Relaxed structures: P42/nmc HfO2(101) on P-3m1 Tm2O2S(0001)

1 cell of HfO2(101) on 2 of Tm2O2S(0001), with [010] along [11-20]; the film is strained by +4.0% and +2.4% in the plane and −3.0% along its normal. The learned potential PET-MAD placed the film on the substrate, for up to three pairs of terminations. DFT then relaxed up to 6 Å on each side of the interface, with the rest of the substrate held and the rest of the film rigid, and the same atoms of each slab alone.

The interface (14 Hf, 40 O, 6 S and 12 Tm atoms), relaxed in r2SCAN+rVV10:
72
Lattice="3.7054 0 0 0 6.418 0 0 0 51.84" pbc="T T F"
O 3.705 2.14 6.701
O 1.852 5.349 6.701
Tm 1.851 1.07 7.323
Tm 3.704 4.279 7.323
S 3.704 0.001 9.222
S 1.852 3.21 9.222
Tm 3.703 2.139 11.111
Tm 1.85 5.348 11.111
O 1.853 1.07 11.731
O 0 4.279 11.731
O 0 2.139 13.404
O 1.853 5.348 13.404
Tm 1.853 1.07 13.969
Tm 0 4.279 13.969
S 0 0 15.805
S 1.853 3.209 15.805
Tm 0 2.139 17.64
Tm 1.853 5.348 17.64
O 1.853 1.07 18.205
O 0 4.279 18.205
O 0.001 2.135 19.877
O 1.852 5.353 19.873
Tm 1.854 1.071 20.442
Tm 3.705 4.278 20.441
S 1.851 3.221 22.27
S 0.003 6.404 22.286
Tm 3.675 2.131 24.122
Tm 1.881 5.354 24.106
O 1.806 1.129 24.637
O 0.054 4.215 24.791
O 2.023 5.533 26.192
O 3.653 1.929 26.37
Hf 1.763 1.027 26.888
Hf 3.61 4.258 26.974
O 1.788 3.379 27.461
O 0.192 6.129 27.812
O 2.034 1.228 28.908
O 3.64 3.924 29.193
Hf 1.758 3.084 29.707
Hf 3.653 6.312 29.827
O 1.835 5.459 30.311
O 0.147 1.755 30.632
O 1.884 3.259 31.75
O 0.03 5.968 32.065
Hf 1.881 5.126 32.556
Hf 0.033 1.953 32.664
O 1.884 1.116 33.163
O 0.033 3.821 33.471
O 1.884 5.336 34.594
O 0.03 1.627 34.908
Hf 1.881 0.785 35.4
Hf 0.033 4.031 35.508
O 1.884 3.193 36.007
O 0.033 5.898 36.315
O 1.884 0.996 37.438
O 0.03 3.705 37.752
Hf 1.881 2.862 38.244
Hf 0.033 6.108 38.352
O 1.884 5.27 38.851
O 0.033 1.557 39.159
O 1.724 3.077 40.279
O 0.096 5.759 40.589
Hf 1.983 4.931 41.088
Hf 0.214 1.734 41.212
O 2.038 0.88 41.698
O 3.51 3.561 42.062
O 1.585 5.148 43.064
O 0.193 1.323 43.392
Hf 2.124 0.537 43.882
Hf 0.087 3.808 44.061
O 1.952 2.852 44.556
O 3.346 5.601 44.884

The strained slab of P42/nmc HfO2(101) alone (14 Hf and 28 O atoms), relaxed in r2SCAN+rVV10:
42
Lattice="3.7054 0 0 0 6.418 0 0 0 32" pbc="T T F"
O 1.489 5.627 6.593
O 0.108 1.961 6.916
Hf 1.962 0.999 7.412
Hf 0.272 4.26 7.585
O 2.051 3.474 8.071
O 3.428 6.078 8.402
O 1.656 1.247 9.403
O 0.191 3.936 9.76
Hf 2.074 3.077 10.247
Hf 0.134 6.297 10.373
O 1.952 5.468 10.87
O 3.581 1.738 11.173
O 1.888 3.255 12.295
O 0.034 5.964 12.61
Hf 1.885 5.122 13.102
Hf 0.037 1.95 13.21
O 1.888 1.112 13.709
O 0.037 3.817 14.017
O 1.888 5.332 15.139
O 0.034 1.624 15.454
Hf 1.885 0.781 15.946
Hf 0.037 4.027 16.054
O 1.888 3.189 16.553
O 0.037 5.894 16.861
O 1.888 0.992 17.983
O 0.034 3.701 18.298
Hf 1.885 2.859 18.79
Hf 0.037 6.104 18.898
O 1.888 5.266 19.397
O 0.037 1.553 19.705
O 1.728 3.074 20.825
O 0.1 5.756 21.134
Hf 1.987 4.928 21.634
Hf 0.219 1.73 21.758
O 2.042 0.876 22.244
O 3.514 3.557 22.608
O 1.589 5.144 23.61
O 0.197 1.319 23.938
Hf 2.128 0.533 24.427
Hf 0.091 3.804 24.606
O 1.956 2.848 25.102
O 3.35 5.597 25.43
